Relaxed structures from a DFT study of C at the asymmetric 52.2° grain boundary (3 -4 0)/(2 -11 10) (Σ75) in CsCl-type RuAl

They can include metastable forms and reference structures, such as a clean host or a free molecule. Learned potentials proposed many of the starting structures, and made any amorphous part.

A form of the boundary (Al155C4Ru155), relaxed in r2SCAN:
314
Lattice="8.9491 0 0.0028 -2.983 14.9152 -0.0022 1.9891 -1.0424 31.7089" pbc="T T T"
Ru -1.491 7.458 0
Ru 1.49 7.461 0.007
Al 2.978 5.361 0.249
Al 0 5.365 0.266
Al 5.97 5.36 0.255
Ru 1.486 3.275 0.592
Ru 4.467 3.28 0.595
Ru 7.461 3.277 0.596
Al -0.007 1.189 0.9
Al 2.979 1.194 0.907
Al 5.964 1.197 0.9
Ru -1.493 14.019 1.193
Ru 1.492 14.021 1.188
Ru 4.467 14.021 1.194
Al -0.004 11.931 1.486
Al 2.99 11.935 1.509
Al 5.963 11.939 1.505
Ru -1.496 9.85 1.822
Ru 1.496 9.852 1.824
Ru 4.488 9.852 1.827
Al -0.003 7.754 2.081
Al 3.011 7.757 2.077
Al 5.965 7.751 2.083
Ru 4.479 5.646 2.33
Ru 1.506 5.661 2.335
Ru 7.453 5.652 2.342
Al -0.002 3.574 2.702
Al 2.96 3.568 2.696
Al 5.97 3.573 2.696
Ru 1.471 1.486 2.996
Ru 4.47 1.494 2.996
Ru 7.438 1.492 3.004
Al 0.006 14.321 3.276
Al 2.965 14.315 3.291
Al 5.94 14.315 3.279
Ru -1.489 12.23 3.591
Ru 1.471 12.222 3.578
Ru 4.48 12.231 3.605
Al -0.015 10.156 3.929
Al 3.022 10.157 3.935
Al 5.979 10.155 3.956
Ru 1.527 8.066 4.134
Ru 4.499 8.052 4.183
Ru 7.459 8.056 4.162
Al 0.015 5.962 4.35
Al 3.032 5.948 4.388
Al 5.945 5.945 4.397
Ru 1.464 3.891 4.82
Ru 4.456 3.864 4.767
Ru 7.453 3.889 4.817
Al -0.046 1.8 5.091
Al 2.964 1.812 5.071
Al 5.933 1.812 5.12
Ru -1.514 14.632 5.334
Ru 1.461 14.636 5.393
Ru 4.436 14.623 5.393
Al 2.916 12.519 5.603
Al -0.036 12.519 5.682
Al 6.043 12.501 5.677
Ru 1.516 10.443 6.011
Al 0.065 8.388 6.148
Ru -1.48 10.424 6.115
Ru 4.525 10.433 6.103
Al 3.035 8.368 6.235
Al 6.005 8.355 6.275
Ru 1.516 6.285 6.407
Ru 7.535 6.279 6.437
Ru 4.521 6.234 6.553
Al 5.919 4.183 6.824
Al -0.014 4.233 6.942
Al 2.968 4.199 6.857
Al 8.938 -0.116 7.306
Al 2.882 0.081 7.304
Ru 1.405 2.157 7.253
Ru 4.36 2.196 7.321
Al 5.897 0.135 7.402
Ru 7.417 2.18 7.374
Ru 4.379 12.8 7.61
Ru 1.463 12.868 7.811
Ru -1.438 12.868 7.975
Al 0.086 10.745 8.088
Al 2.958 10.763 8.075
Al 6.005 10.733 8.316
Al 6.169 6.443 8.424
Al 2.953 6.453 8.386
Ru 1.528 8.579 8.386
Ru 7.695 8.569 8.358
C 8.921 1.655 8.503
Ru 0.085 6.306 8.518
Ru 4.554 8.558 8.517
Ru 1.14 0.476 9.562
Ru 5.095 1.562 9.631
Al 2.705 2.561 9.611
C 3.015 9.222 9.564
Al 5.636 13.284 9.58
Ru 3.035 13.765 9.569
Ru 0.085 3.221 9.711
Ru 4.19 4.659 9.706
Al 0.519 14.367 9.686
Al 7.472 0.947 9.825
Al 6.533 3.66 9.898
Al 1.589 5.214 10.32
Ru 7.756 5.885 10.465
Ru 2.879 7.446 10.6
Ru 6.837 8.763 10.598
Al 5.284 6.754 10.738
Al 0.345 8.04 10.69
Ru 1.916 10.177 10.863
Al 4.496 9.48 11.025
Al -0.559 10.759 11.126
Ru 6.04 11.462 11.147
Al 3.61 12.192 11.407
Ru 1.105 12.703 11.358
Al -1.389 13.576 11.537
Ru 3.043 0.797 11.698
Ru 5.065 14.306 11.669
Al 5.508 0.06 11.769
Al 0.548 1.509 11.868
Ru 7.009 2.178 11.943
Al 4.544 2.873 11.89
Ru 2.079 3.527 12.017
Al 8.535 4.198 12.254
Ru 6.002 4.932 12.313
Al 3.481 5.622 12.436
Ru 0.959 6.347 12.515
Al 7.403 7.111 12.722
Ru 4.914 7.77 12.869
Al 2.425 8.462 12.91
Ru -0.034 9.127 12.95
Al 6.463 9.828 13.128
Ru 3.969 10.519 13.2
Al 1.493 11.187 13.363
Ru -0.973 11.911 13.389
Al 5.504 12.579 13.509
Ru 3.002 13.295 13.61
Al 0.531 13.995 13.621
Ru 1.034 -0.214 13.777
Al 7.474 0.489 13.887
Ru 4.992 1.197 13.944
Al 2.515 1.871 14.014
Ru 8.991 2.559 14.132
Al 6.502 3.256 14.246
Ru 4.008 3.941 14.275
Al 1.517 4.641 14.379
Ru 7.959 5.347 14.526
Al 5.478 6.033 14.657
Ru 2.976 6.732 14.739
Al 0.486 7.435 14.853
Ru 6.95 8.143 15.003
Al 4.456 8.849 15.145
Ru 1.977 9.513 15.185
Al -0.503 10.213 15.287
Ru 5.96 10.914 15.406
Al 3.474 11.595 15.494
Ru 0.986 12.315 15.572
Al -1.492 12.997 15.66
Ru 4.967 13.694 15.777
Al 5.474 -0.523 15.854
Ru 2.998 0.176 15.932
Al 9.457 0.873 16.048
Ru 6.979 1.555 16.136
Al 4.491 2.275 16.214
Ru 2.005 2.956 16.302
Al 8.468 3.657 16.421
Ru 5.988 4.357 16.523
Al 3.509 5.021 16.563
Ru 1.015 5.727 16.706
Al 7.479 6.435 16.855
Ru 4.989 7.138 16.969
Al 2.487 7.837 17.051
Ru 0.006 8.523 17.182
Al 6.448 9.23 17.329
Ru 3.957 9.929 17.433
Al 1.463 10.614 17.462
Ru -1.026 11.311 17.576
Al 5.45 11.999 17.695
Ru 2.973 12.673 17.764
Al 0.491 13.382 17.821
Ru 6.931 14.084 17.931
Al 7.434 -0.125 18.087
Ru 4.963 0.575 18.098
Al 2.461 1.291 18.199
Ru 8.938 1.959 18.319
Al 6.472 2.683 18.346
Ru 3.996 3.351 18.508
Al 1.502 4.042 18.58
Ru 7.999 4.743 18.758
Al 5.54 5.408 18.798
Ru 3.051 6.1 18.839
Al 0.562 6.759 18.986
Ru 7.006 7.523 19.193
Al 4.484 8.248 19.272
Ru 1.963 8.938 19.395
Al -0.57 9.672 19.454
Ru 5.886 10.343 19.692
Al 3.421 10.997 19.818
Ru 0.956 11.692 19.765
Al 7.417 12.361 19.84
Al 2.457 13.81 19.94
Ru 2.9 -0.436 20.039
Ru 4.922 13.073 20.01
Al 9.354 0.294 20.171
Al 4.355 1.678 20.301
Ru 6.86 1.167 20.351
Ru 1.925 2.408 20.561
Al 8.524 3.111 20.582
Al 3.469 4.39 20.683
Ru 6.049 3.693 20.845
Al 7.62 5.83 21.018
Al 2.681 7.116 20.97
Ru 1.128 5.107 21.11
Ru 5.086 6.424 21.108
Ru 0.209 7.985 21.243
Al 6.376 8.656 21.388
Al 1.432 10.21 21.81
Al 0.493 12.923 21.883
Al 7.446 -0.497 22.023
Ru 3.775 9.211 22.003
Ru 7.88 10.649 21.998
Ru 4.93 0.105 22.14
Al 2.329 0.586 22.128
C 4.95 4.648 22.144
Al 5.26 11.309 22.097
Ru 2.87 12.308 22.077
Ru 6.825 13.394 22.147
Ru 3.411 5.312 23.191
Ru 7.88 7.564 23.19
C -0.956 12.215 23.205
Ru 6.437 5.291 23.322
Al 1.796 7.427 23.284
Al 5.012 7.417 23.322
Al 1.96 3.137 23.393
Ru 0.27 5.301 23.35
Al 5.007 3.107 23.634
Al 7.879 3.125 23.62
Ru 9.403 1.002 23.733
Ru 6.502 1.002 23.897
Ru 3.586 1.07 24.098
Ru 0.548 11.69 24.334
Al 2.068 13.735 24.306
Ru 3.605 11.674 24.387
Al 5.083 13.789 24.404
Al -0.973 13.986 24.403
Ru 6.56 11.713 24.455
Al 7.979 9.637 24.766
Al 2.046 9.687 24.884
Al 4.997 9.671 24.851
Ru 3.444 7.636 25.155
Ru 0.43 7.591 25.271
Ru 6.449 7.585 25.301
Al 1.96 5.515 25.433
Al 4.93 5.502 25.473
Ru 3.44 3.437 25.605
Ru 9.445 3.446 25.593
Al 7.9 5.482 25.56
Ru 6.449 3.427 25.698
Al 1.922 1.369 26.031
Al 8.001 1.351 26.026
Al 5.049 1.351 26.105
Ru 3.529 -0.753 26.315
Ru 6.504 -0.766 26.315
Ru 9.479 -0.762 26.374
Al 2.032 12.058 26.589
Al 5.001 12.058 26.637
Al 8.011 12.07 26.618
Ru 0.512 9.981 26.892
Ru 3.509 10.006 26.941
Ru 6.501 9.979 26.888
Al 2.02 7.925 27.311
Al 4.933 7.922 27.321
Al 7.95 7.908 27.358
Ru 0.506 5.814 27.547
Ru 3.466 5.818 27.525
Ru 6.438 5.804 27.575
Al 1.986 3.715 27.752
Al 4.943 3.713 27.773
Al 7.98 3.714 27.78
Ru 3.485 1.639 28.103
Ru 6.494 1.648 28.13
Ru 9.454 1.64 28.117
Al 7.959 -0.451 28.432
Al 2.025 -0.445 28.429
Al 5 -0.445 28.417
Ru 0.527 12.378 28.704
Ru 3.495 12.376 28.712
Ru 6.494 12.384 28.712
Al 1.995 10.297 29.012
Al 5.005 10.302 29.012
Al 7.967 10.296 29.006
Ru 0.512 8.218 29.366
Ru 3.486 8.224 29.379
Ru 6.459 8.209 29.373
Al 2 6.119 29.625
Al 4.954 6.113 29.631
Al 7.968 6.116 29.627
Ru 3.477 4.018 29.882
Ru 6.469 4.018 29.884
Ru 9.461 4.02 29.887
Al 2.002 1.931 30.203
Al 4.975 1.935 30.199
Al 7.969 1.939 30.222
Ru 3.498 -0.151 30.515
Ru 6.473 -0.151 30.521
Ru 9.458 -0.149 30.515
Al 2.001 12.673 30.808
Al 4.986 12.676 30.801
Al 7.972 12.681 30.808
Ru 0.504 10.593 31.112
Ru 3.498 10.59 31.113
Ru 6.479 10.595 31.116
Al 7.965 8.505 31.442
Al 1.995 8.51 31.454
Al 4.987 8.509 31.459
Ru 6.475 6.409 31.701

A form of the boundary (Al155C4Ru155), relaxed in r2SCAN:
314
Lattice="8.9491 0 -0.0024 -2.983 14.9152 0.0076 0.6672 0.6476 31.6385" pbc="T T T"
Ru 1.491 7.457 0.002
Al -0.004 5.363 0.263
Al 2.99 5.361 0.252
Al 5.97 5.365 0.268
Ru 1.496 3.281 0.61
Ru 4.484 3.282 0.603
Ru 7.461 3.283 0.616
Al 0.007 1.2 0.919
Al 2.993 1.198 0.917
Al 5.97 1.194 0.916
Ru -1.487 14.019 1.173
Ru 1.491 14.015 1.177
Ru 4.48 14.017 1.172
Al -0.019 11.931 1.493
Al 2.98 11.932 1.487
Al 5.972 11.934 1.49
Ru -1.503 9.848 1.814
Ru 1.478 9.852 1.821
Ru 4.467 9.853 1.817
Al -0.016 7.754 2.085
Al 2.979 7.76 2.082
Al 5.95 7.753 2.082
Ru 1.491 5.649 2.327
Ru 4.459 5.651 2.342
Ru 7.456 5.654 2.35
Al 0.019 3.574 2.732
Al 3.004 3.567 2.726
Al 5.96 3.579 2.731
Ru 1.518 1.489 3.007
Ru 4.5 1.496 3.01
Ru 7.473 1.501 3.002
Al 3.004 14.308 3.24
Al 5.988 14.315 3.242
Al 0.005 14.308 3.254
Ru -1.502 12.232 3.619
Ru 1.477 12.215 3.572
Ru 4.476 12.228 3.575
Al -0.047 10.157 3.925
Al 2.977 10.159 3.934
Al 5.947 10.169 3.924
Ru 1.469 8.08 4.149
Ru 4.446 8.064 4.18
Ru 7.417 8.069 4.163
Al 5.922 5.959 4.342
Al 0.037 5.96 4.376
Al 2.928 5.96 4.36
Ru 1.549 3.869 4.839
Ru 7.459 3.907 4.829
Ru 4.49 3.905 4.908
Al 0.05 1.828 5.083
Al 3.061 1.796 5.104
Al 6.009 1.808 5.108
Ru 1.532 14.578 5.303
Ru 4.537 14.631 5.316
Ru -1.462 14.621 5.368
Al 2.969 12.505 5.625
Al -0.029 12.52 5.698
Al 5.955 12.545 5.708
Ru 1.408 10.466 6.01
Ru -1.567 10.484 6.118
Ru 4.468 10.456 6.061
Al -0.076 8.374 6.182
Al 2.92 8.45 6.246
Al 5.913 8.403 6.252
Ru 4.391 6.28 6.428
Ru 7.352 6.254 6.386
Ru 1.482 6.319 6.515
Al 0.057 4.278 6.778
Al 5.977 4.112 7.005
Al 3.015 4.188 7.021
Al 3.094 14.858 7.219
Ru 1.658 2.093 7.343
Ru 7.667 2.165 7.318
Al 0.116 14.793 7.253
Al 6.011 14.877 7.317
Ru 4.61 1.991 7.375
Ru 4.401 12.742 7.745
Ru 1.444 12.735 7.865
Al 2.832 10.683 8.111
Al -0.13 10.814 8.165
Al -0.258 6.531 8.334
C 0.235 2.945 8.421
Ru 5.804 6.398 8.401
Al 2.967 6.812 8.444
Ru 7.306 8.639 8.394
Ru 1.249 8.678 8.355
Ru 4.492 8.84 8.447
Al 6 10.952 8.459
Ru -1.576 13.246 8.645
Ru 2.125 14.846 9.438
Al 4.738 14.248 9.507
Al 2.633 0.664 9.594
Ru 0.222 1.309 9.579
Al 6.648 1.955 9.672
Ru 4.199 2.734 9.669
Ru 8.301 4.059 9.779
C 1.403 13.003 9.779
Al 1.804 3.356 9.925
Al 5.836 4.675 10.186
Ru 3.422 5.275 10.223
Ru 1.372 11.087 10.425
Al 0.983 6.049 10.497
Ru 7.349 6.763 10.46
Ru 2.399 8.159 10.549
Al 4.825 7.432 10.598
Al -0.12 8.843 10.59
Ru 6.324 9.506 10.626
Al 3.877 10.218 10.748
Al -1.178 11.648 10.903
Ru 5.352 12.291 10.892
Ru 0.292 13.702 11.22
Al 2.934 13.083 11.281
Al -2.184 14.413 11.42
Ru 7.246 0.298 11.61
Al 4.726 0.992 11.72
Ru 2.261 1.62 11.79
Al 8.747 2.368 11.891
Ru 6.275 3.02 11.952
Al 3.809 3.69 12.179
Ru 1.336 4.375 12.203
Al 7.823 5.072 12.332
Ru 5.345 5.793 12.426
Al 2.859 6.465 12.492
Ru 0.368 7.217 12.573
Al 6.813 7.91 12.678
Ru 4.324 8.594 12.755
Al 1.838 9.311 12.766
Ru -0.642 9.998 12.797
Al 5.812 10.687 12.97
Ru 3.323 11.354 13.007
Al 0.842 12.05 13.137
Ru -1.646 12.75 13.237
Al 4.82 13.423 13.362
Ru 2.292 14.149 13.508
Al -0.189 14.853 13.647
Ru 0.305 0.63 13.734
Al 6.762 1.356 13.888
Ru 4.286 2.022 13.996
Al 1.806 2.715 14.102
Ru 8.278 3.411 14.192
Al 5.801 4.103 14.292
Ru 3.316 4.809 14.397
Al 0.833 5.493 14.466
Ru 7.303 6.201 14.57
Al 4.814 6.891 14.665
Ru 2.321 7.597 14.722
Al -0.167 8.309 14.809
Ru 6.304 8.993 14.908
Al 3.811 9.687 14.99
Ru 1.327 10.378 15.048
Al -1.156 11.069 15.145
Ru 5.307 11.763 15.257
Al 2.825 12.447 15.34
Ru 0.33 13.146 15.456
Al -2.154 13.852 15.572
Ru 4.307 14.545 15.682
Al 4.804 0.331 15.819
Ru 2.317 1.032 15.956
Al 8.779 1.725 16.066
Ru 6.295 2.432 16.182
Al 3.8 3.13 16.298
Ru 1.318 3.814 16.381
Al 7.78 4.508 16.493
Ru 5.298 5.199 16.591
Al 2.814 5.89 16.649
Ru 0.321 6.585 16.731
Al 6.792 7.268 16.829
Ru 4.304 7.98 16.917
Al 1.81 8.687 16.973
Ru -0.678 9.377 17.069
Al 5.791 10.084 17.173
Ru 3.309 10.768 17.241
Al 0.824 11.475 17.347
Ru -1.653 12.167 17.446
Al 4.819 12.862 17.537
Ru 2.339 13.555 17.642
Al -0.137 14.221 17.75
Ru 6.32 14.948 17.904
Al 6.814 0.724 17.991
Ru 4.333 1.428 18.131
Al 1.804 2.154 18.276
Ru 8.271 2.827 18.401
Al 5.783 3.527 18.502
Ru 3.302 4.223 18.631
Al 0.812 4.89 18.669
Ru 7.267 5.579 18.842
Al 4.787 6.266 18.872
Ru 2.301 6.984 18.883
Al -0.188 7.667 18.96
Ru 6.257 8.361 19.066
Al 3.765 9.113 19.146
Ru 1.28 9.784 19.213
Al -1.198 10.506 19.307
Ru 5.289 11.202 19.436
Al 2.816 11.887 19.459
Ru 0.35 12.557 19.686
Al -2.122 13.209 19.748
Ru 4.363 13.957 19.848
Al 1.899 14.585 19.919
Ru -0.621 15.279 20.028
Al 8.809 1.164 20.218
Ru 6.333 1.875 20.418
Al 3.691 2.494 20.357
Ru 1.273 3.286 20.747
Al 7.803 3.929 20.735
Al 2.748 5.359 20.891
Ru 0.3 6.071 21.012
Al 6.744 6.734 21.048
Al 1.8 8.145 21.04
Ru 4.226 7.418 21.09
Al 5.641 9.528 21.141
Ru 5.253 4.491 21.214
Ru -0.724 8.814 21.179
Ru 3.202 10.302 21.416
Al 0.789 10.902 21.453
Al 4.82 12.221 21.714
C 5.222 2.574 21.86
Ru -1.676 11.518 21.859
Ru 2.426 12.843 21.969
Al -0.024 13.622 21.967
Al 3.991 14.913 22.044
Al 1.887 1.329 22.132
Ru 6.402 14.268 22.06
Ru 4.5 0.731 22.201
Ru 8.201 2.331 22.993
Al 0.625 4.625 23.18
Ru 2.132 6.738 23.191
Ru -0.682 6.938 23.245
Al 3.658 8.765 23.194
Ru 0.821 9.179 23.237
C 6.39 12.632 23.217
Ru 5.376 6.9 23.283
Al 6.882 9.047 23.305
Al 6.755 4.763 23.473
Al 3.793 4.894 23.527
Ru 5.181 2.842 23.774
Ru 2.224 2.836 23.893
Al 0.614 0.7 24.321
Ru -1.042 13.412 24.321
Ru 4.967 13.484 24.295
Ru 2.015 13.586 24.263
Al 3.531 0.719 24.42
Al 6.509 0.784 24.385
Al 3.609 11.389 24.618
Al 0.648 11.466 24.634
Al 6.568 11.299 24.86
Ru 5.142 9.258 25.123
Ru 2.234 9.297 25.21
Ru -0.727 9.323 25.253
Al 3.704 7.128 25.392
Al 0.711 7.174 25.386
Ru 8.191 5.093 25.52
Al 6.7 7.203 25.456
Ru 2.157 5.122 25.577
Ru 5.217 5.111 25.629
Al 0.669 3.032 25.93
Al 6.653 3.057 25.941
Al 3.656 3.072 26.013
Ru 2.087 0.946 26.323
Ru 5.093 0.999 26.335
Ru 8.087 0.956 26.271
Al 0.615 13.77 26.531
Al 3.564 13.781 26.534
Al 6.575 13.749 26.555
Ru 2.134 11.672 26.731
Ru -0.834 11.671 26.81
Ru 5.076 11.709 26.8
Al 0.703 9.618 27.297
Al 3.697 9.617 27.278
Al 6.588 9.617 27.262
Ru -0.792 7.509 27.475
Ru 2.179 7.513 27.459
Ru 5.155 7.497 27.489
Al 0.678 5.408 27.715
Al 3.648 5.418 27.704
Al 6.672 5.42 27.714
Ru 8.127 3.345 28.019
Ru 2.149 3.349 28.063
Ru 5.147 3.362 28.066
Al 0.636 1.262 28.397
Al 3.621 1.269 28.399
Al 6.619 1.269 28.384
Ru -0.848 14.076 28.637
Ru 2.125 14.081 28.628
Ru 5.107 14.088 28.631
Al 0.665 11.998 28.907
Al 3.62 12.01 28.912
Al 6.606 12.003 28.906
Ru -0.832 9.923 29.288
Ru 2.165 9.927 29.297
Ru 5.134 9.928 29.311
Al 0.675 7.825 29.557
Al 3.645 7.817 29.556
Al 6.641 7.823 29.553
Ru 2.157 5.724 29.821
Ru 5.147 5.725 29.817
Ru 8.128 5.729 29.825
Al 0.653 3.643 30.149
Al 6.644 3.646 30.146
Al 3.644 3.645 30.151
Ru 2.145 1.561 30.466
Ru 5.134 1.563 30.462
Ru 8.112 1.558 30.466
Al 0.654 14.383 30.722
Al 3.632 14.379 30.721
Al 6.617 14.377 30.72
Ru -0.836 12.294 31.022
Ru 2.141 12.296 31.035
Ru 5.128 12.296 31.028
Al 0.655 10.212 31.37
Al 3.634 10.216 31.386
Al 6.629 10.214 31.375
Ru -0.824 8.105 31.639
Ru 5.134 8.121 31.636
